Relaxed surfaces of BiTlSe2 (P63/mmc)

Miller indices refer to the conventional cell with roughly a = 4.2 Å, c = 15.7 Å. A slab's termination, or an adsorbate's site, needn't be the most stable one. Unless it was free, the lattice is the bulk crystal's, which may come from another functional.

A (0001) slab (4 Bi, 8 Se and 4 Tl atoms), relaxed in r2SCAN+rVV10:
16
Lattice="4.2227 0 0 0 7.314 0 0 0 29.7314" pbc="T T F"
Tl 2.111 6.116 7.565
Se 2.111 1.201 9.387
Se 0 4.878 9.359
Bi 0 0.012 10.978
Bi 2.111 3.663 11.106
Se 0 2.451 12.697
Se 2.111 6.056 12.721
Tl 0 4.879 14.831
Tl 2.111 1.222 14.9
Se 0 2.399 17.011
Se 2.111 6.108 17.034
Bi 0 0.006 18.625
Bi 2.111 3.669 18.753
Se 0 4.858 20.345
Se 2.111 1.221 20.373
Tl 0 2.459 22.167

A (0001) slab (2 Bi, 4 Se and 2 Tl atoms), relaxed in r2SCAN+rVV10 with the first 3 atoms held:
8
Lattice="4.2227 0 0 -2.1114 3.657 0 0 0 27.5767" pbc="T T F"
Tl 0 2.438 12.711
Se 2.111 1.219 14.866
Bi 0 0 16.529
Se 0 2.438 7.55
Bi 0 0 9.045
Se 2.111 1.219 10.94
Se 0 2.438 18.397
Tl 2.111 1.219 20.174

A (10-12) slab (8 Bi, 16 Se and 8 Tl atoms), relaxed in r2SCAN+rVV10:
32
Lattice="4.2227 0 0 0 16.9325 0 0 0 27.9904" pbc="T T F"
Se 0 11.256 7.287
Tl 0 8.404 8.414
Se 2.111 5.765 8.683
Bi 2.111 12.021 8.945
Bi 0 3.945 9.16
Se 2.111 1.674 9.472
Tl 0 16.384 9.638
Se 2.111 9.731 10.486
Se 0 13.23 10.964
Tl 2.111 6.66 11.7
Se 0 4.203 11.877
Bi 2.111 2.048 12.252
Bi 0 10.81 12.395
Se 0 0.122 12.683
Tl 2.111 14.457 12.872
Se 0 8.073 13.77
Se 2.111 11.575 14.221
Tl 0 5.191 15.118
Se 2.111 2.594 15.307
Bi 2.111 8.838 15.596
Bi 0 0.668 15.738
Se 2.111 15.445 16.114
Tl 0 12.989 16.291
Se 2.111 6.419 17.026
Se 0 9.917 17.504
Tl 2.111 3.265 18.352
Se 0 1.042 18.519
Bi 2.111 15.704 18.83
Bi 0 7.627 19.045
Se 0 13.883 19.307
Tl 2.111 11.244 19.576
Se 2.111 8.393 20.703

A (10-13) slab (16 Bi, 32 Se and 16 Tl atoms), relaxed in r2SCAN+rVV10:
64
Lattice="8.4455 0 0 2.1114 18.8037 0 0 0 26.3401" pbc="T T F"
Bi 2.107 18.717 7.603
Se 2.112 16.092 8.094
Se 6.335 15.936 8.247
Tl 2.101 4.048 8.562
Tl 6.344 4.026 8.567
Se 4.238 6.233 8.774
Se 8.43 6.25 8.77
Se 4.193 10.394 8.82
Se 8.474 10.389 8.822
Bi 6.334 8.51 8.923
Bi 2.112 8.527 8.963
Tl 2.112 12.909 8.986
Tl 6.335 12.993 9.025
Se 2.082 0.61 9.134
Se 6.363 0.601 9.151
Bi 4.348 16.624 10.061
Bi 8.322 16.62 10.063
Se 4.17 13.859 11.199
Se 8.498 13.851 11.204
Tl 4.219 1.582 11.346
Tl 8.451 1.463 11.381
Bi 4.226 6.079 11.585
Bi 8.442 6.093 11.59
Se 6.331 8.227 11.618
Se 2.105 4.077 11.668
Se 6.34 4.057 11.684
Se 2.114 8.193 11.686
Tl 4.226 10.772 12.048
Se 6.334 17.344 12.037
Tl 8.441 10.766 12.052
Se 2.112 17.225 12.169
Bi 2.111 14.615 13.116
Bi 6.335 14.458 13.224
Se 6.333 11.848 14.171
Se 2.111 11.729 14.303
Tl 4.219 18.3 14.292
Tl 8.45 18.306 14.289
Se 8.449 2.042 14.722
Se 4.22 2.076 14.654
Bi 6.338 4.176 14.75
Se 4.229 6.192 14.672
Se 8.439 6.212 14.656
Bi 2.108 4.19 14.755
Tl 2.116 8.687 14.994
Tl 6.329 8.806 14.96
Se 4.275 15.214 15.141
Se 8.393 15.221 15.136
Bi 4.098 12.449 16.28
Bi 8.569 12.453 16.277
Se 4.252 9.659 17.206
Se 8.417 9.668 17.189
Tl 2.11 16.08 17.315
Bi 4.222 1.742 17.377
Bi 8.446 1.759 17.417
Tl 6.333 16.164 17.354
Se 4.252 18.678 17.52
Se 8.417 18.683 17.518
Se 2.096 4.035 17.566
Se 6.35 4.019 17.57
Tl 4.233 6.221 17.778
Tl 8.436 6.243 17.773
Se 2.111 13.136 18.093
Se 6.334 12.98 18.246
Bi 6.338 10.356 18.737

A (10-10) slab (6 Bi, 12 Se and 6 Tl atoms), relaxed in r2SCAN+rVV10 with the first 8 atoms held:
24
Lattice="4.2227 0 0 0 15.2714 0 0 0 26.65" pbc="T T F"
Tl 2.111 3.818 12.106
Se 2.111 9.299 12.106
Se 2.111 13.608 12.106
Bi 0 0 13.325
Bi 0 7.636 13.325
Se 2.111 1.663 14.544
Se 2.111 5.972 14.544
Tl 2.111 11.454 14.544
Tl 2.111 11.454 7.385
Se 0 9.361 8.556
Se 0 13.546 8.556
Bi 2.111 7.797 9.804
Bi 2.111 15.11 9.804
Se 0 1.641 10.926
Se 0 5.994 10.926
Tl 0 11.454 10.874
Se 0 9.277 15.724
Se 0 13.63 15.724
Tl 0 3.818 15.776
Bi 2.111 0.161 16.846
Bi 2.111 7.474 16.846
Se 0 1.725 18.094
Se 0 5.91 18.094
Tl 2.111 3.818 19.265
